Relaxed structures: P63/mmc Co(0001) on Fm-3m TaN(100)

9 cells of Co(0001) on 5 of TaN(100), with [1-100] along [001]; the film is strained by +2.7% and −1.1% in the plane and −0.9% along its normal. The learned potential PET-MAD placed the film on the substrate, for up to three pairs of terminations. DFT then relaxed up to 6 Å on each side of the interface, with the rest of the substrate held and the rest of the film rigid, and the same atoms of each slab alone.

The interface (54 Co, 30 N and 30 Ta atoms), relaxed in r2SCAN+rVV10:
114
Lattice="3.1032 3.1032 0 -9.3095 6.2063 0 0 0 38.4" pbc="T T F"
N -3.381 3.003 7.36
N -0.277 3.003 7.36
N 2.826 3.003 7.36
N -6.484 6.106 7.36
N -3.381 6.106 7.36
Ta -1.831 1.448 7.721
Ta 1.273 1.448 7.721
Ta -4.934 4.551 7.721
Ta -1.831 4.551 7.721
Ta -4.934 7.654 7.721
Ta -3.341 3.025 9.647
Ta -0.238 3.025 9.647
Ta 2.865 3.025 9.647
Ta -6.444 6.128 9.647
Ta -3.341 6.128 9.647
N -1.789 1.476 9.898
N 1.314 1.476 9.898
N -4.892 4.58 9.898
N -1.789 4.58 9.898
N -4.892 7.683 9.898
N -3.404 3.011 11.902
N -0.301 3.011 11.902
N 2.802 3.011 11.902
N -6.507 6.114 11.902
N -3.404 6.114 11.902
Ta -1.844 1.462 12.113
Ta 1.259 1.462 12.113
Ta -4.947 4.565 12.113
Ta -1.844 4.565 12.113
Ta -4.947 7.668 12.113
N 1.442 1.622 14.188
Ta -0.383 2.901 14.195
Ta -3.173 3.011 14.155
Ta 2.937 3.126 14.19
N 1.107 4.299 14.206
N -4.736 4.621 14.205
N -1.785 4.746 14.208
Ta -6.582 6 14.196
Ta -3.367 6.334 14.152
N -5.194 7.503 14.207
Ta 1.232 1.413 16.33
Ta -1.75 1.561 16.316
Ta -1.766 4.456 16.319
Ta -5.027 4.633 16.316
Ta -4.837 7.744 16.319
N -3.402 3.036 16.401
N -3.346 6.101 16.402
N 2.794 2.981 16.451
N -0.157 3.063 16.49
N -6.432 6.228 16.49
N -1.774 1.524 18.411
N 1.276 1.457 18.432
N -4.893 4.584 18.391
N -1.816 4.588 18.392
N -4.873 7.715 18.412
Ta 2.816 3.004 18.946
Ta -3.367 3.015 18.964
Ta -0.198 3.076 18.967
Ta -3.343 6.149 18.959
Ta -6.43 6.174 18.973
Co -1.124 2.325 21.15
Co 1.307 3.019 21.18
Co -2.848 4.075 21.164
Co -0.4 4.72 21.175
Co -6.94 5.054 21.166
Co -4.578 5.8 21.165
Co -2.114 6.442 21.171
Co -8.675 6.796 21.157
Co -6.286 7.511 21.181
Co 0.302 2.018 23.125
Co -3.816 3.043 23.118
Co -1.41 3.732 23.129
Co 0.999 4.422 23.135
Co -5.549 4.769 23.134
Co -3.144 5.472 23.122
Co -7.266 6.489 23.124
Co -4.865 7.185 23.136
Co -6.583 8.916 23.12
Co -1.102 2.308 25.175
Co 1.314 2.997 25.168
Co -2.823 4.04 25.166
Co -0.414 4.723 25.169
Co -6.963 5.067 25.173
Co -4.549 5.756 25.172
Co -2.13 6.449 25.169
Co -8.682 6.795 25.166
Co -6.272 7.484 25.169
Co 0.306 1.994 27.129
Co -3.832 3.029 27.129
Co -1.418 3.718 27.129
Co 0.995 4.408 27.129
Co -5.556 4.753 27.129
Co -3.142 5.442 27.129
Co -7.28 6.476 27.129
Co -4.866 7.166 27.129
Co -6.59 8.89 27.129
Co -1.073 2.339 29.113
Co 1.34 3.029 29.113
Co -2.797 4.063 29.113
Co -0.384 4.753 29.113
Co -6.935 5.097 29.113
Co -4.521 5.787 29.113
Co -2.108 6.476 29.113
Co -8.659 6.821 29.113
Co -6.245 7.511 29.113
Co 0.306 1.994 31.096
Co -3.832 3.029 31.096
Co -1.418 3.718 31.096
Co 0.995 4.408 31.096
Co -5.556 4.753 31.096
Co -3.142 5.442 31.096
Co -7.28 6.476 31.096
Co -4.866 7.166 31.096
Co -6.59 8.89 31.096

The slab of Fm-3m TaN(100) alone (30 N and 30 Ta atoms), relaxed in r2SCAN+rVV10:
60
Lattice="3.1032 3.1032 0 -9.3095 6.2063 0 0 0 25.6" pbc="T T F"
N -3.381 3.003 7.038
N -0.277 3.003 7.038
N 2.826 3.003 7.038
N -6.484 6.106 7.038
N -3.381 6.106 7.038
Ta -1.831 1.448 7.399
Ta 1.273 1.448 7.399
Ta -4.934 4.551 7.399
Ta -1.831 4.551 7.399
Ta -4.934 7.654 7.399
Ta -3.341 3.025 9.325
Ta -0.238 3.025 9.325
Ta 2.865 3.025 9.325
Ta -6.444 6.128 9.325
Ta -3.341 6.128 9.325
N -1.789 1.476 9.576
N 1.314 1.476 9.576
N -4.892 4.58 9.576
N -1.789 4.58 9.576
N -4.892 7.683 9.576
N -3.404 3.011 11.579
N -0.301 3.011 11.579
N 2.802 3.011 11.579
N -6.507 6.114 11.579
N -3.404 6.114 11.579
Ta -1.844 1.462 11.791
Ta 1.259 1.462 11.791
Ta -4.947 4.565 11.791
Ta -1.844 4.565 11.791
Ta -4.947 7.668 11.791
Ta 0.022 0.09 13.752
Ta -3.083 3.193 13.754
Ta 0.026 3.191 13.754
Ta -6.181 6.293 13.754
Ta -3.076 6.293 13.753
N -1.54 1.635 14.044
N 1.566 1.632 14.044
N -4.642 4.737 14.046
N -1.538 4.734 14.044
N -4.643 7.839 14.042
N -3.161 3.134 16.028
N -0.055 3.14 16.027
N 3.05 3.137 16.025
N -6.267 6.239 16.026
N -3.157 6.244 16.026
Ta -1.606 1.591 16.246
Ta 1.492 1.594 16.247
Ta -4.713 4.7 16.247
Ta -1.614 4.693 16.245
Ta -4.717 7.795 16.245
Ta 0.033 0.141 18.166
Ta -3.068 3.247 18.167
Ta 0.036 3.245 18.167
Ta -6.168 6.346 18.167
Ta -3.062 6.342 18.167
N -1.528 1.684 18.567
N 1.576 1.682 18.567
N -4.629 4.787 18.57
N -1.524 4.787 18.567
N -4.629 7.889 18.561

The strained slab of P63/mmc Co(0001) alone (54 Co atoms), relaxed in r2SCAN+rVV10:
54
Lattice="3.1032 3.1032 0 -9.3095 6.2063 0 0 0 23.04" pbc="T T F"
Co -1.088 2.32 6.595
Co 1.326 3.01 6.595
Co -2.812 4.044 6.595
Co -0.398 4.734 6.595
Co -6.949 5.079 6.595
Co -4.536 5.768 6.595
Co -2.122 6.458 6.595
Co -8.673 6.803 6.595
Co -6.26 7.492 6.595
Co 0.314 2.004 8.508
Co -3.824 3.038 8.508
Co -1.41 3.728 8.508
Co 1.003 4.418 8.508
Co -5.548 4.762 8.508
Co -3.134 5.452 8.508
Co -7.272 6.486 8.508
Co -4.858 7.176 8.508
Co -6.582 8.9 8.508
Co -1.103 2.311 10.554
Co 1.311 3 10.554
Co -2.827 4.035 10.554
Co -0.413 4.724 10.554
Co -6.964 5.069 10.554
Co -4.551 5.759 10.554
Co -2.137 6.448 10.554
Co -8.688 6.793 10.554
Co -6.275 7.483 10.554
Co 0.299 1.989 12.512
Co -3.838 3.023 12.512
Co -1.425 3.713 12.512
Co 0.989 4.402 12.512
Co -5.562 4.747 12.512
Co -3.149 5.437 12.512
Co -7.286 6.471 12.512
Co -4.873 7.161 12.512
Co -6.597 8.885 12.512
Co -1.08 2.334 14.496
Co 1.334 3.023 14.496
Co -2.804 4.058 14.496
Co -0.39 4.747 14.496
Co -6.941 5.092 14.496
Co -4.528 5.782 14.496
Co -2.114 6.471 14.496
Co -8.665 6.816 14.496
Co -6.252 7.506 14.496
Co 0.299 1.989 16.479
Co -3.838 3.023 16.479
Co -1.425 3.713 16.479
Co 0.989 4.402 16.479
Co -5.562 4.747 16.479
Co -3.149 5.437 16.479
Co -7.286 6.471 16.479
Co -4.873 7.161 16.479
Co -6.597 8.885 16.479
